Relaxed structures from a DFT study of a vacancy of Te in free-standing monolayer GaTe

They can include metastable forms and reference structures, such as a clean host or a free molecule. Learned potentials proposed many of the starting structures, and made any amorphous part.

A slab (Ga72Te71), relaxed in HSE06:
143
Lattice="24.5458 0 0 -12.2729 21.2573 0 0 0 21" pbc="T T F"
Te -0.006 2.366 7.806
Te 20.466 2.354 8.146
Te -2.033 5.899 8.146
Te 2.037 5.92 8.146
Te 10.21 20.076 8.146
Te 4.087 2.359 8.159
Te 8.174 2.365 8.225
Te 12.272 2.367 8.241
Te 16.372 2.362 8.218
Te 6.144 5.909 8.196
Te 10.23 5.904 8.239
Te 14.322 5.903 8.237
Te 18.41 5.904 8.191
Te -4.087 9.441 8.218
Te 4.089 9.448 8.214
Te 8.184 9.448 8.235
Te 12.276 9.446 8.244
Te 16.367 9.446 8.237
Te -0.001 9.473 8.169
Te -6.141 12.989 8.241
Te -2.051 12.998 8.219
Te 2.045 12.997 8.218
Te 6.138 12.99 8.234
Te 10.228 12.989 8.235
Te 14.32 12.988 8.239
Te -8.188 16.539 8.225
Te -4.095 16.534 8.224
Te -0.005 16.537 8.226
Te 4.085 16.531 8.218
Te 8.181 16.535 8.214
Te 12.273 16.525 8.196
Te -10.226 20.081 8.159
Te -6.124 20.069 8.178
Te -2.047 20.08 8.224
Te 2.037 20.078 8.219
Te 6.114 20.065 8.169
Ga -0.014 0.131 9.25
Ga -1.943 3.484 9.318
Ga 1.925 3.49 9.251
Ga 6.107 3.547 9.442
Ga 18.448 3.539 9.434
Ga -4.068 7.055 9.433
Ga -0.008 7.105 9.404
Ga 4.079 7.067 9.433
Ga 10.237 17.734 9.433
Ga 14.3 17.738 9.442
Ga -8.174 21.253 9.411
Ga 8.162 21.255 9.404
Ga 12.27 -0.001 9.481
Ga 10.219 3.541 9.488
Ga 14.333 3.538 9.484
Ga 8.177 7.083 9.478
Ga 12.278 7.082 9.493
Ga 16.38 7.076 9.476
Ga -6.125 10.619 9.484
Ga -2.038 10.629 9.458
Ga 2.035 10.629 9.456
Ga 6.13 10.624 9.48
Ga 10.228 10.628 9.491
Ga 14.325 10.626 9.493
Ga -8.184 14.18 9.488
Ga -4.091 14.175 9.481
Ga -0.003 14.172 9.473
Ga 4.087 14.174 9.475
Ga 8.183 14.18 9.48
Ga 12.273 14.177 9.478
Ga -6.138 17.726 9.466
Ga -2.051 17.718 9.477
Ga 2.043 17.717 9.473
Ga 6.131 17.724 9.457
Ga -4.102 21.253 9.466
Ga 4.095 21.251 9.458
Ga -0.056 0.365 11.724
Ga 1.698 3.408 11.725
Ga -1.525 3.243 11.763
Ga 4.062 0.017 11.859
Ga 8.151 0.002 11.919
Ga 12.269 0.001 11.933
Ga 16.384 0 11.911
Ga 20.46 0.015 11.854
Ga 6.034 3.547 11.894
Ga 10.199 3.539 11.942
Ga 14.358 3.535 11.938
Ga 18.542 3.531 11.885
Ga -4.015 6.978 11.885
Ga 4.049 7.017 11.884
Ga -0.01 7.074 11.855
Ga 8.166 7.075 11.932
Ga 12.28 7.078 11.946
Ga 16.398 7.066 11.93
Ga -6.11 10.598 11.938
Ga -2.035 10.611 11.911
Ga 2.03 10.612 11.91
Ga 6.12 10.609 11.934
Ga 10.226 10.63 11.944
Ga 14.329 10.627 11.946
Ga -8.192 14.198 11.942
Ga -4.093 14.175 11.933
Ga -0.004 14.167 11.927
Ga 4.088 14.173 11.927
Ga 8.19 14.196 11.934
Ga 12.274 14.19 11.932
Ga -6.154 17.741 11.919
Ga -2.056 17.721 11.931
Ga 2.047 17.72 11.927
Ga 6.143 17.737 11.91
Ga 10.266 17.785 11.884
Ga 14.264 17.801 11.894
Te 3.864 2.388 13.038
Te 20.703 2.375 13.025
Te -1.933 5.685 13.025
Te -10.363 20.259 13.038
Te 16.456 2.362 13.147
Te 1.962 5.755 13.051
Te -4.045 9.368 13.147
Te 10.316 20.223 13.051
Te 8.101 2.366 13.158
Te 12.277 2.364 13.179
Te 6.098 5.889 13.165
Te 10.216 5.902 13.189
Te 14.341 5.898 13.186
Te 18.464 5.874 13.159
Te -0.002 9.409 13.158
Te 4.055 9.391 13.152
Te 8.171 9.439 13.186
Te 12.276 9.446 13.194
Te 16.381 9.431 13.186
Te -6.136 12.986 13.179
Te -2.048 12.976 13.173
Te 2.043 12.976 13.17
Te 6.135 12.991 13.175
Te 10.229 13.004 13.186
Te 14.316 13.002 13.189
Te -4.111 16.546 13.176
Te -0.004 16.536 13.175
Te 4.102 16.543 13.17
Te -8.226 16.601 13.158
Te 8.213 16.593 13.152
Te 12.267 16.575 13.165
Te -6.188 20.106 13.165
Te -2.066 20.088 13.177
Te 2.057 20.087 13.173
Te 6.169 20.098 13.158

A slab (Ga72Te71), relaxed in HSE06:
143
Lattice="24.5458 0 0 -12.2729 21.2573 0 0 0 21" pbc="T T F"
Te 0 2.364 7.803
Te -2.036 5.91 8.149
Te 2.035 5.909 8.15
Te 4.085 2.355 8.153
Te 8.175 2.363 8.222
Te 12.273 2.366 8.244
Te 16.371 2.362 8.222
Te 20.46 2.355 8.153
Te 6.14 5.907 8.195
Te 10.228 5.904 8.24
Te 14.318 5.904 8.24
Te 18.405 5.907 8.194
Te -4.088 9.444 8.219
Te 4.088 9.444 8.22
Te 8.181 9.447 8.239
Te 12.273 9.446 8.247
Te 16.364 9.447 8.239
Te 0 9.472 8.172
Te -6.139 12.989 8.241
Te -2.048 12.996 8.223
Te 2.048 12.996 8.223
Te 6.139 12.989 8.242
Te 10.226 12.988 8.239
Te 14.319 12.989 8.239
Te -8.184 16.537 8.22
Te -4.089 16.531 8.224
Te 0 16.535 8.231
Te 4.089 16.531 8.224
Te 8.185 16.537 8.221
Te 12.273 16.525 8.195
Te -10.219 20.08 8.151
Te -6.118 20.066 8.173
Te -2.041 20.078 8.225
Te 2.042 20.078 8.225
Te 6.118 20.066 8.173
Te 10.219 20.08 8.151
Ga 0 0.13 9.258
Ga -1.933 3.483 9.278
Ga 1.933 3.483 9.279
Ga 6.104 3.543 9.439
Ga 18.442 3.543 9.438
Ga -4.075 7.06 9.435
Ga 0 7.104 9.407
Ga 4.074 7.06 9.436
Ga -10.242 17.738 9.437
Ga 10.242 17.737 9.437
Ga -8.168 21.251 9.408
Ga 8.168 21.251 9.407
Ga 12.273 -0.002 9.484
Ga 10.216 3.539 9.488
Ga 14.33 3.539 9.488
Ga 8.172 7.079 9.479
Ga 12.273 7.082 9.495
Ga 16.374 7.08 9.479
Ga -6.128 10.621 9.486
Ga -2.036 10.627 9.461
Ga 2.036 10.627 9.461
Ga 6.128 10.621 9.486
Ga 10.225 10.628 9.495
Ga 14.321 10.628 9.495
Ga -8.184 14.181 9.486
Ga -4.089 14.174 9.482
Ga 0 14.171 9.479
Ga 4.089 14.174 9.483
Ga 8.184 14.181 9.487
Ga 12.273 14.179 9.479
Ga -6.135 17.725 9.462
Ga -2.047 17.717 9.48
Ga 2.047 17.717 9.48
Ga 6.135 17.725 9.463
Ga -4.098 21.251 9.463
Ga 4.099 21.251 9.463
Ga 0.001 0.405 11.73
Ga -1.624 3.321 11.742
Ga 1.622 3.319 11.742
Ga 4.075 0.012 11.856
Ga 8.157 0 11.916
Ga 12.273 0 11.936
Ga 16.39 0 11.916
Ga 20.472 0.012 11.856
Ga 6.022 3.539 11.89
Ga 10.195 3.537 11.942
Ga 14.351 3.537 11.942
Ga 18.523 3.539 11.889
Ga -4.033 6.997 11.886
Ga 4.033 6.996 11.887
Ga 0 7.072 11.856
Ga 8.158 7.071 11.933
Ga 12.273 7.078 11.948
Ga 16.388 7.071 11.933
Ga -6.115 10.604 11.94
Ga -2.032 10.61 11.914
Ga 2.032 10.61 11.915
Ga 6.115 10.604 11.94
Ga 10.222 10.629 11.948
Ga 14.324 10.629 11.947
Ga -8.192 14.198 11.94
Ga -4.09 14.173 11.934
Ga 0 14.166 11.932
Ga 4.09 14.173 11.934
Ga 8.192 14.198 11.94
Ga 12.273 14.192 11.933
Ga -6.148 17.737 11.916
Ga -2.052 17.719 11.933
Ga 2.052 17.719 11.933
Ga 6.148 17.738 11.916
Ga -10.276 17.798 11.888
Ga 10.276 17.798 11.888
Te 3.859 2.379 13.032
Te 20.687 2.379 13.031
Te -1.948 5.715 13.036
Te 1.948 5.714 13.036
Te -10.344 20.247 13.039
Te 10.345 20.248 13.039
Te 8.096 2.364 13.154
Te 12.273 2.364 13.182
Te 16.45 2.364 13.154
Te 6.091 5.88 13.164
Te 10.211 5.9 13.19
Te 14.335 5.9 13.19
Te 18.455 5.881 13.164
Te -4.05 9.378 13.153
Te 0 9.406 13.162
Te 4.05 9.377 13.153
Te 8.169 9.435 13.19
Te 12.273 9.446 13.197
Te 16.377 9.435 13.189
Te -6.137 12.989 13.181
Te -2.046 12.974 13.176
Te 2.046 12.974 13.177
Te 6.137 12.989 13.181
Te 10.23 13.004 13.19
Te 14.316 13.004 13.189
Te -4.107 16.544 13.177
Te 0 16.535 13.18
Te 4.108 16.544 13.177
Te -8.222 16.6 13.155
Te 8.222 16.6 13.155
Te 12.273 16.577 13.165
Te -6.178 20.101 13.162
Te -2.062 20.087 13.178
Te 2.062 20.087 13.178
Te 6.179 20.101 13.162

A slab (Ga72Te71, charge -1, net moment 1 μB), relaxed in HSE06:
143
Lattice="24.5458 0 0 -12.2729 21.2573 0 0 0 21" pbc="T T F"
Te 0.049 2.334 7.824
Te 4.102 2.371 8.118
Te 2.05 5.944 8.101
Te -10.229 20.062 8.118
Te 10.196 20.053 8.101
Te 8.189 2.368 8.2
Te 12.297 2.365 8.228
Te 16.413 2.359 8.226
Te 20.533 2.351 8.211
Te -1.997 5.843 8.211
Te 6.158 5.909 8.161
Te 10.255 5.897 8.211
Te 14.357 5.89 8.234
Te 18.454 5.88 8.219
Te -4.064 9.407 8.226
Te 8.201 9.443 8.192
Te 12.302 9.431 8.218
Te 16.396 9.422 8.234
Te 0 9.462 8.162
Te 4.099 9.459 8.17
Te -6.126 12.968 8.228
Te -2.052 12.993 8.199
Te 2.043 12.997 8.185
Te 6.141 12.988 8.18
Te 10.242 12.977 8.192
Te 14.34 12.971 8.211
Te -8.184 16.524 8.2
Te -4.1 16.535 8.201
Te -0.009 16.539 8.199
Te 4.084 16.533 8.186
Te 8.177 16.521 8.17
Te 12.28 16.513 8.161
Te -6.136 20.076 8.154
Te -2.051 20.084 8.201
Te 2.041 20.081 8.199
Te 6.125 20.069 8.162
Ga -0.022 0.083 9.284
Ga 1.963 3.521 9.285
Ga 4.072 0.011 9.374
Ga 8.16 0 9.438
Ga -1.842 3.426 9.429
Ga 6.109 3.543 9.413
Ga 0.026 7.092 9.421
Ga 4.087 7.075 9.391
Ga 8.191 7.076 9.437
Ga -2.027 10.625 9.45
Ga 2.042 10.625 9.424
Ga 6.142 10.625 9.429
Ga 10.245 10.618 9.448
Ga -0.004 14.172 9.443
Ga 4.093 14.171 9.432
Ga 8.188 14.168 9.429
Ga 12.286 14.169 9.437
Ga -10.242 17.738 9.413
Ga -6.147 17.734 9.438
Ga -2.056 17.721 9.449
Ga 2.043 17.717 9.443
Ga 6.138 17.72 9.424
Ga 10.235 17.724 9.391
Ga 4.104 21.243 9.45
Ga 8.189 21.232 9.421
Ga 10.233 3.534 9.463
Ga 14.363 3.524 9.48
Ga 18.495 3.515 9.475
Ga -4.023 7.026 9.475
Ga 12.303 7.068 9.469
Ga 16.419 7.054 9.481
Ga -6.097 10.6 9.48
Ga 14.349 10.612 9.469
Ga -8.171 14.171 9.464
Ga -4.088 14.176 9.46
Ga -0.002 21.252 9.46
Ga 3.992 0.057 11.821
Ga 24.295 0.386 11.762
Ga -1.17 3.039 11.81
Ga 1.585 3.568 11.762
Ga 4.075 7.066 11.843
Ga 10.237 17.738 11.843
Ga 8.123 0.011 11.891
Ga 10.2 3.533 11.917
Ga 14.382 3.519 11.934
Ga 18.609 3.491 11.925
Ga 5.999 3.55 11.865
Ga -3.947 6.939 11.925
Ga 16.441 7.042 11.934
Ga 0.009 7.083 11.875
Ga 8.182 7.071 11.89
Ga 12.303 7.065 11.922
Ga -6.084 10.586 11.934
Ga -2.029 10.622 11.902
Ga 2.039 10.621 11.878
Ga 6.137 10.623 11.881
Ga 10.243 10.62 11.901
Ga 14.352 10.613 11.922
Ga -8.187 14.201 11.917
Ga -4.096 14.186 11.912
Ga -0.007 14.173 11.896
Ga 4.092 14.171 11.884
Ga 8.188 14.174 11.881
Ga 12.286 14.18 11.89
Ga -2.068 17.728 11.902
Ga 2.041 17.72 11.896
Ga 6.14 17.725 11.878
Ga -6.175 17.761 11.891
Ga 14.244 17.83 11.864
Ga 4.106 21.247 11.902
Ga -0.015 21.254 11.911
Ga 8.189 21.251 11.875
Te 20.761 2.343 13.029
Te 3.82 2.432 12.988
Te -1.876 5.651 13.029
Te -10.423 20.276 12.988
Te 16.468 2.344 13.148
Te 8.09 2.377 13.122
Te 2.042 5.888 13.084
Te 6.115 5.906 13.119
Te -4.024 9.367 13.148
Te 0.01 9.444 13.143
Te 4.089 9.432 13.111
Te 8.184 9.44 13.136
Te 2.047 12.988 13.131
Te 6.14 12.989 13.132
Te 10.235 12.992 13.136
Te -0.013 16.541 13.142
Te 4.094 16.533 13.131
Te 8.194 16.543 13.111
Te -8.24 16.605 13.123
Te -4.126 16.561 13.146
Te 12.261 16.551 13.119
Te -6.232 20.132 13.12
Te -2.087 20.093 13.146
Te 6.145 20.07 13.143
Te 10.241 20.088 13.084
Te 12.278 2.359 13.157
Te 10.23 5.901 13.156
Te 14.36 5.888 13.173
Te 18.497 5.855 13.176
Te 12.29 9.438 13.16
Te 16.399 9.421 13.173
Te -6.131 12.988 13.157
Te -2.049 12.995 13.152
Te 14.323 12.99 13.156
Te 2.04 20.078 13.151

A slab (Ga72Te71, charge -1, net moment 1 μB), relaxed in HSE06:
143
Lattice="24.5458 0 0 -12.2729 21.2573 0 0 0 21" pbc="T T F"
Te 0.001 2.319 7.838
Te -2.017 5.909 8.13
Te 2.018 5.91 8.129
Te 0 9.488 8.148
Te 12.273 16.498 8.13
Te -10.2 20.035 8.062
Te 10.199 20.035 8.061
Te 4.035 2.37 8.162
Te 8.151 2.371 8.219
Te 12.273 2.372 8.237
Te 16.396 2.37 8.219
Te 20.511 2.369 8.161
Te 6.119 5.893 8.181
Te 10.22 5.891 8.219
Te 14.327 5.891 8.219
Te 18.428 5.893 8.181
Te -4.077 9.447 8.175
Te 4.078 9.447 8.175
Te 8.171 9.427 8.197
Te 12.273 9.422 8.202
Te 16.376 9.427 8.197
Te -6.127 12.98 8.183
Te -2.046 13.017 8.181
Te 2.046 13.017 8.181
Te 6.127 12.98 8.182
Te 10.221 12.962 8.176
Te 14.326 12.962 8.176
Te -8.172 16.513 8.159
Te -4.091 16.549 8.186
Te 4.091 16.549 8.186
Te 8.172 16.513 8.158
Te 0 16.557 8.195
Te -6.135 20.083 8.153
Te -2.047 20.095 8.2
Te 2.046 20.095 8.2
Te 6.135 20.083 8.153
Ga -0.001 0.034 9.254
Ga 8.159 -0.002 9.443
Ga -1.889 3.493 9.357
Ga 1.889 3.495 9.357
Ga 6.058 3.529 9.439
Ga 18.489 3.529 9.44
Ga -4.048 7.064 9.407
Ga 0 7.114 9.397
Ga 4.049 7.064 9.407
Ga -6.118 10.617 9.435
Ga -2.038 10.646 9.42
Ga 2.038 10.645 9.42
Ga 6.119 10.617 9.435
Ga 10.22 10.608 9.44
Ga 14.327 10.607 9.441
Ga -8.178 14.163 9.423
Ga -4.094 14.187 9.433
Ga 0 14.19 9.436
Ga 4.094 14.186 9.433
Ga 8.178 14.162 9.422
Ga 12.273 14.155 9.409
Ga -6.151 17.732 9.418
Ga -2.051 17.732 9.445
Ga 2.051 17.732 9.445
Ga 6.151 17.732 9.418
Ga 10.236 17.716 9.37
Ga 14.31 17.716 9.371
Ga -8.216 21.248 9.381
Ga 8.216 21.247 9.381
Ga 4.113 21.255 9.443
Ga 12.273 0.001 9.465
Ga 10.201 3.532 9.476
Ga 14.346 3.532 9.475
Ga 8.153 7.063 9.45
Ga 12.273 7.065 9.464
Ga 16.394 7.063 9.45
Ga 3.996 0.022 11.833
Ga 20.548 0.021 11.834
Ga -0.005 0.282 11.754
Ga -1.344 3.463 11.798
Ga 1.35 3.47 11.801
Ga 10.258 17.742 11.823
Ga 14.287 17.745 11.824
Ga 8.132 0.005 11.895
Ga 12.273 0.004 11.916
Ga 16.413 0.005 11.895
Ga 5.919 3.525 11.891
Ga 10.168 3.53 11.93
Ga 14.378 3.53 11.929
Ga 18.628 3.523 11.891
Ga -4.016 7.043 11.858
Ga 4.018 7.045 11.858
Ga 0.001 7.142 11.854
Ga 8.137 7.053 11.903
Ga 12.274 7.061 11.916
Ga 16.411 7.053 11.903
Ga -6.111 10.614 11.888
Ga 6.112 10.614 11.887
Ga 10.217 10.608 11.893
Ga 14.33 10.608 11.893
Ga -2.039 10.654 11.873
Ga 2.039 10.654 11.873
Ga -8.183 14.175 11.875
Ga -4.1 14.197 11.885
Ga 0 14.196 11.889
Ga 4.1 14.196 11.885
Ga 8.183 14.174 11.875
Ga 12.273 14.159 11.861
Ga -2.058 17.739 11.898
Ga 2.057 17.739 11.898
Ga -6.171 17.751 11.872
Ga 6.17 17.75 11.872
Te 3.718 2.393 12.994
Te 20.831 2.391 12.994
Te -10.321 20.11 13.033
Te 10.318 20.106 13.035
Te 8.051 2.369 13.13
Te 16.495 2.369 13.129
Te -1.964 5.849 13.062
Te 1.967 5.853 13.064
Te 6.063 5.889 13.135
Te 18.484 5.888 13.135
Te -4.057 9.425 13.116
Te 4.058 9.426 13.116
Te 8.16 9.431 13.138
Te 12.273 9.436 13.146
Te 16.387 9.43 13.138
Te 0 9.491 13.128
Te -6.135 12.99 13.13
Te -2.053 13.018 13.132
Te 2.053 13.017 13.132
Te 6.135 12.989 13.129
Te 10.227 12.981 13.123
Te 14.319 12.981 13.123
Te -8.214 16.55 13.098
Te 8.213 16.549 13.098
Te 12.273 16.525 13.086
Te -4.12 16.564 13.129
Te 0 16.559 13.141
Te 4.119 16.564 13.129
Te -6.212 20.114 13.116
Te 6.211 20.114 13.116
Te 12.273 2.369 13.157
Te 10.203 5.9 13.162
Te 14.344 5.899 13.162
Te -2.071 20.099 13.152
Te 2.07 20.099 13.152

A slab (Ga72Te71, charge -2), relaxed in HSE06:
143
Lattice="24.5458 0 0 -12.2729 21.2573 0 0 0 21" pbc="T T F"
Te 0.084 2.314 7.843
Te 4.127 2.378 7.96
Te 2.027 5.977 7.993
Te -10.225 20.039 7.963
Te 10.156 20.058 7.996
Te 8.197 2.379 8.089
Te 12.302 2.373 8.14
Te 6.144 5.921 8.058
Te 10.254 5.905 8.11
Te 12.297 9.434 8.122
Te -0.023 9.45 8.115
Te 4.084 9.477 8.068
Te 8.19 9.453 8.083
Te -6.132 12.959 8.141
Te -2.065 12.987 8.127
Te 2.022 13.006 8.092
Te 6.122 13 8.069
Te 10.228 12.982 8.083
Te 14.331 12.968 8.111
Te -8.189 16.513 8.09
Te -4.108 16.535 8.104
Te -0.022 16.546 8.11
Te 4.066 16.547 8.092
Te 8.153 16.526 8.069
Te 12.263 16.52 8.06
Te -6.147 20.082 8.051
Te -2.056 20.09 8.103
Te 2.038 20.095 8.127
Te 6.122 20.096 8.116
Te 16.427 2.372 8.183
Te 14.364 5.894 8.164
Te 18.469 5.87 8.214
Te -4.068 9.387 8.183
Te 16.396 9.414 8.165
Te 20.572 2.378 8.276
Te -2 5.795 8.273
Ga 4.038 0.031 9.237
Ga 2.046 3.56 9.236
Ga 12.258 21.251 9.24
Ga 8.149 0.011 9.326
Ga 6.1 3.541 9.293
Ga 4.061 7.086 9.284
Ga 8.18 7.083 9.326
Ga 2.026 10.632 9.336
Ga 6.128 10.638 9.318
Ga 10.235 10.625 9.341
Ga 4.076 14.18 9.329
Ga 8.17 14.175 9.319
Ga 12.274 14.175 9.327
Ga -10.244 17.748 9.295
Ga -6.162 17.737 9.327
Ga 6.124 17.729 9.337
Ga 10.212 17.742 9.285
Ga 12.26 0.004 9.371
Ga 16.37 0 9.4
Ga 10.231 3.541 9.362
Ga 14.362 3.527 9.412
Ga 0.035 7.083 9.411
Ga 12.299 7.072 9.378
Ga 16.423 7.051 9.433
Ga -6.101 10.598 9.412
Ga -2.042 10.623 9.399
Ga 14.344 10.613 9.378
Ga -8.178 14.17 9.363
Ga -4.101 14.18 9.372
Ga -0.019 14.18 9.356
Ga -2.07 17.728 9.353
Ga 2.029 17.726 9.356
Ga 8.201 21.229 9.413
Ga 18.494 3.513 9.503
Ga -4.022 7.026 9.502
Ga -1.779 3.39 9.552
Ga 3.951 0.081 11.692
Ga 24.241 0.266 11.708
Ga -0.692 2.767 11.732
Ga 5.984 3.554 11.747
Ga 1.668 3.675 11.704
Ga 4.065 7.105 11.737
Ga 10.198 17.73 11.739
Ga 14.233 17.841 11.748
Ga 8.103 0.024 11.779
Ga 12.234 0.005 11.824
Ga 10.18 3.541 11.814
Ga 8.17 7.081 11.778
Ga 12.292 7.071 11.83
Ga 2.023 10.643 11.79
Ga 6.127 10.642 11.769
Ga 10.23 10.628 11.793
Ga 14.341 10.62 11.831
Ga -8.204 14.213 11.815
Ga -4.115 14.202 11.824
Ga -0.024 14.187 11.81
Ga 4.073 14.181 11.781
Ga 8.166 14.174 11.77
Ga 12.271 14.185 11.779
Ga -2.089 17.739 11.806
Ga 2.019 17.726 11.81
Ga 6.111 17.727 11.79
Ga -6.197 17.771 11.779
Ga 20.434 0.027 11.873
Ga 14.348 3.519 11.866
Ga 16.437 7.043 11.886
Ga -0.032 7.089 11.871
Ga -6.1 10.613 11.866
Ga -2.047 10.636 11.854
Ga 4.083 21.255 11.854
Ga 18.572 3.465 11.956
Ga -3.941 6.98 11.955
Te 3.847 2.439 12.904
Te -10.416 20.25 12.905
Te 8.075 2.389 13.011
Te 6.108 5.918 12.995
Te 2.081 5.961 13.037
Te 4.093 9.466 13.007
Te 8.171 9.451 13.023
Te 2.037 13.011 13.039
Te 6.125 12.998 13.025
Te 10.219 12.999 13.024
Te 4.068 16.53 13.039
Te 8.166 16.524 13.007
Te -8.258 16.612 13.012
Te -4.15 16.582 13.047
Te 12.247 16.552 12.997
Te 10.196 20.02 13.038
Te -6.261 20.149 12.985
Te -2.117 20.103 13.046
Te 16.383 2.342 13.12
Te 20.639 2.32 13.079
Te 12.235 2.366 13.071
Te -1.914 5.76 13.075
Te 10.212 5.911 13.052
Te 14.331 5.897 13.098
Te -4.063 9.438 13.119
Te 12.271 9.449 13.06
Te 16.377 9.441 13.098
Te 0.014 9.493 13.082
Te -6.158 13.02 13.071
Te -2.067 13.028 13.073
Te 14.305 13.001 13.053
Te -0.037 16.554 13.052
Te 6.103 20.041 13.083
Te 2.002 20.076 13.073
Te 18.465 5.872 13.157

A slab (Ga72Te71, charge -2), relaxed in HSE06:
143
Lattice="24.5458 0 0 -12.2729 21.2573 0 0 0 21" pbc="T T F"
Te 0.1 2.317 7.833
Te 4.15 2.369 7.934
Te 6.162 5.921 8.049
Te 2.046 5.987 7.968
Te -10.229 20.04 7.976
Te -6.137 20.073 8.045
Te 10.168 20.064 8.017
Te 8.214 2.373 8.079
Te 12.316 2.366 8.141
Te 10.27 5.904 8.11
Te -0.011 9.449 8.116
Te 12.312 9.432 8.134
Te 4.101 9.483 8.072
Te 8.206 9.454 8.089
Te -2.054 12.981 8.137
Te 2.034 13.001 8.105
Te 6.137 13.002 8.083
Te 10.24 12.982 8.098
Te 14.341 12.965 8.125
Te -8.181 16.506 8.097
Te -4.097 16.525 8.109
Te -0.011 16.537 8.12
Te 4.077 16.54 8.107
Te 8.166 16.527 8.086
Te 12.271 16.518 8.071
Te -2.044 20.08 8.104
Te 2.048 20.086 8.135
Te 6.129 20.089 8.128
Te 16.437 2.364 8.193
Te 14.378 5.889 8.174
Te 18.478 5.861 8.222
Te -4.055 9.378 8.195
Te 16.409 9.409 8.179
Te -6.12 12.949 8.155
Te 20.578 2.374 8.281
Te -1.986 5.791 8.258
Ga 4.049 0.029 9.228
Ga 2.074 3.567 9.207
Ga -0.008 0.017 9.268
Ga 8.159 0.005 9.318
Ga 6.114 3.536 9.278
Ga 4.078 7.087 9.273
Ga 8.195 7.081 9.325
Ga 2.039 10.626 9.343
Ga 6.145 10.639 9.327
Ga 4.087 14.175 9.345
Ga 8.184 14.176 9.335
Ga 12.286 14.176 9.342
Ga -10.234 17.746 9.303
Ga -6.151 17.732 9.328
Ga 10.225 17.745 9.301
Ga 12.268 -0.002 9.375
Ga 10.244 3.537 9.358
Ga 14.372 3.521 9.419
Ga 16.436 7.045 9.445
Ga 0.05 7.075 9.395
Ga 12.312 7.068 9.386
Ga -6.087 10.587 9.428
Ga -2.028 10.617 9.407
Ga 10.249 10.623 9.352
Ga 14.357 10.61 9.392
Ga -8.166 14.164 9.374
Ga -4.09 14.173 9.383
Ga -0.008 14.172 9.368
Ga -2.061 17.721 9.358
Ga 2.038 17.719 9.368
Ga 6.132 17.724 9.353
Ga 4.103 21.249 9.411
Ga 8.205 21.228 9.425
Ga -1.761 3.385 9.54
Ga 18.501 3.506 9.515
Ga -4.004 7.011 9.498
Ga 3.96 0.079 11.682
Ga 24.239 0.319 11.741
Ga -0.678 2.833 11.742
Ga 5.996 3.549 11.732
Ga 1.7 3.682 11.671
Ga 4.086 7.105 11.726
Ga 8.111 0.019 11.771
Ga 12.239 -0.001 11.828
Ga 10.189 3.537 11.81
Ga 8.185 7.077 11.776
Ga 12.305 7.067 11.838
Ga 2.035 10.63 11.797
Ga 6.145 10.642 11.778
Ga 10.244 10.625 11.805
Ga 14.354 10.616 11.845
Ga -8.19 14.205 11.827
Ga -4.104 14.193 11.835
Ga -0.014 14.177 11.822
Ga 4.083 14.172 11.797
Ga 8.18 14.175 11.786
Ga 12.283 14.187 11.794
Ga -2.081 17.731 11.811
Ga 2.026 17.718 11.822
Ga 6.117 17.718 11.806
Ga 10.21 17.737 11.754
Ga -10.303 17.843 11.756
Ga -6.188 17.766 11.781
Ga 20.429 0.024 11.884
Ga 14.351 3.512 11.873
Ga 16.45 7.036 11.898
Ga -0.007 7.074 11.856
Ga -6.082 10.592 11.883
Ga -2.034 10.624 11.861
Ga 4.085 21.246 11.866
Ga 18.567 3.451 11.969
Ga -3.92 6.938 11.951
Te 3.859 2.44 12.888
Te -10.408 20.258 12.9
Te 8.082 2.384 13.001
Te -1.874 5.698 13.048
Te 6.122 5.911 12.986
Te 2.107 5.959 13.025
Te 8.185 9.444 13.031
Te 4.111 9.459 13.009
Te 6.139 12.994 13.041
Te 10.232 12.995 13.038
Te 8.179 16.525 13.023
Te -8.246 16.609 13.018
Te 12.258 16.556 13.011
Te 10.2 20.032 13.048
Te -6.254 20.147 12.979
Te -2.114 20.098 13.046
Te 16.378 2.333 13.131
Te 20.61 2.306 13.109
Te 12.237 2.36 13.074
Te 10.223 5.905 13.053
Te 14.341 5.889 13.106
Te -4.038 9.403 13.124
Te 12.283 9.443 13.072
Te 16.389 9.433 13.113
Te 0.025 9.47 13.083
Te -6.143 13.005 13.082
Te -2.057 13.014 13.084
Te 2.045 12.996 13.051
Te 14.317 12.999 13.066
Te -0.032 16.546 13.062
Te 4.073 16.52 13.055
Te -4.143 16.576 13.053
Te 6.103 20.032 13.096
Te 2.002 20.068 13.083
Te 18.479 5.861 13.167
